Relaxed structures: I41/amd Sn(100) on Fm-3m Xe(100)

6 cells of Sn(100) on 6 of Xe(100), with [001] along [01-3]; the film is strained by +3.3% and −2.5% in the plane and +0.2% along its normal. The learned potential PET-MAD placed the film on the substrate, for up to three pairs of terminations. DFT then relaxed up to 6 Å on each side of the interface, with the rest of the substrate held and the rest of the film rigid, and the same atoms of each slab alone.

The interface (Sn48Xe36), relaxed in r2SCAN+rVV10:
84
Lattice="4.3282 8.6563 0 -8.6563 8.6563 0 0 0 43.2" pbc="T T F"
Xe -2.187 6.498 7.415
Xe 2.141 6.498 7.415
Xe -6.515 10.826 7.415
Xe -2.187 10.826 7.415
Xe 2.141 10.826 7.415
Xe -2.187 15.155 7.415
Xe -0.011 4.323 10.574
Xe -4.339 8.651 10.574
Xe -0.011 8.651 10.574
Xe 4.317 8.651 10.574
Xe -4.339 12.979 10.574
Xe -0.011 12.98 10.574
Xe -2.164 2.164 13.694
Xe -6.492 6.492 13.694
Xe -2.164 6.492 13.694
Xe 2.164 6.492 13.694
Xe -6.492 10.82 13.694
Xe -2.164 10.82 13.694
Xe 0 0 16.754
Xe -4.328 4.328 16.754
Xe 0 4.328 16.754
Xe -4.328 8.656 16.754
Xe 0 8.656 16.754
Xe -4.328 12.985 16.754
Xe -2.186 2.187 19.941
Xe -6.487 6.491 19.925
Xe 2.134 6.457 19.903
Xe -6.457 10.816 19.911
Xe -2.141 10.808 19.934
Xe -2.18 6.497 19.96
Xe 0.002 0.012 22.936
Xe 0.009 4.285 23.116
Xe 0.034 8.628 23.112
Xe -4.262 13.001 23.086
Xe -4.255 4.345 23.176
Xe -4.331 8.703 23.182
Sn -7.693 10.091 26.762
Sn -6.278 12.982 26.778
Sn -4.824 15.844 26.806
Sn -1.83 2.349 27.088
Sn 1.058 8.139 27.14
Sn -0.395 5.242 27.16
Sn -3.025 6.551 27.174
Sn -5.504 8.085 27.226
Sn -1.59 9.424 27.174
Sn -4.052 11.002 27.24
Sn -0.132 12.298 27.219
Sn -2.591 13.859 27.203
Sn -7.608 10.435 29.702
Sn -6.17 13.322 29.713
Sn -4.736 16.218 29.734
Sn -0.968 4.064 29.813
Sn -3.825 4.989 29.835
Sn 0.487 6.966 29.81
Sn -2.382 7.858 29.815
Sn 1.924 9.867 29.78
Sn -0.95 10.735 29.826
Sn -6.148 6.87 29.863
Sn -4.696 9.752 29.871
Sn -3.247 12.651 29.861
Sn -0.669 4.784 32.734
Sn -2.781 6.952 32.729
Sn -5.719 7.669 32.734
Sn 0.773 7.669 32.734
Sn -7.831 9.838 32.729
Sn -1.338 9.838 32.729
Sn -4.276 10.554 32.734
Sn 2.216 10.554 32.734
Sn -6.388 12.723 32.729
Sn 0.104 12.723 32.729
Sn -2.833 13.44 32.734
Sn -4.945 15.609 32.729
Sn -0.965 4.101 35.627
Sn -3.958 4.743 35.625
Sn -6.014 6.987 35.627
Sn 0.478 6.987 35.627
Sn -2.515 7.628 35.625
Sn -4.572 9.872 35.627
Sn 1.921 9.872 35.627
Sn -7.565 10.514 35.625
Sn -1.072 10.514 35.625
Sn -3.129 12.758 35.627
Sn -6.122 13.399 35.625
Sn -4.679 16.285 35.625

The strained slab of I41/amd Sn(100) alone (Sn48), relaxed in r2SCAN+rVV10:
48
Lattice="4.3282 8.6563 0 -8.6563 8.6563 0 0 0 22.4" pbc="T T F"
Sn -7.686 10.14 6.73
Sn -6.245 13.027 6.728
Sn -4.803 15.91 6.737
Sn -1.863 2.302 7.053
Sn -0.421 5.187 7.055
Sn 1.021 8.074 7.052
Sn -3.014 6.566 7.169
Sn -5.522 8.064 7.158
Sn -1.575 9.45 7.166
Sn -4.08 10.955 7.165
Sn -0.129 12.335 7.17
Sn -2.634 13.837 7.161
Sn -7.587 10.512 9.663
Sn -6.145 13.398 9.661
Sn -4.701 16.285 9.667
Sn -0.934 4.157 9.77
Sn -3.809 5.034 9.782
Sn -6.114 6.95 9.832
Sn 0.509 7.044 9.769
Sn -2.365 7.92 9.782
Sn -4.672 9.833 9.835
Sn 1.95 9.929 9.769
Sn -0.924 10.803 9.781
Sn -3.228 12.72 9.834
Sn -4.175 4.202 12.686
Sn -0.62 4.919 12.691
Sn -2.732 7.088 12.686
Sn -5.67 7.804 12.691
Sn 0.822 7.804 12.691
Sn -7.782 9.973 12.686
Sn -1.289 9.973 12.686
Sn -4.227 10.69 12.691
Sn 2.265 10.69 12.691
Sn -6.339 12.859 12.686
Sn -2.784 13.575 12.691
Sn -4.896 15.744 12.686
Sn -0.916 4.237 15.584
Sn -3.909 4.878 15.582
Sn -5.965 7.122 15.584
Sn 0.527 7.122 15.584
Sn -2.466 7.764 15.582
Sn -4.523 10.008 15.584
Sn 1.97 10.008 15.584
Sn -7.516 10.649 15.582
Sn -1.024 10.649 15.582
Sn -3.08 12.893 15.584
Sn -6.073 13.535 15.582
Sn -4.63 16.42 15.582
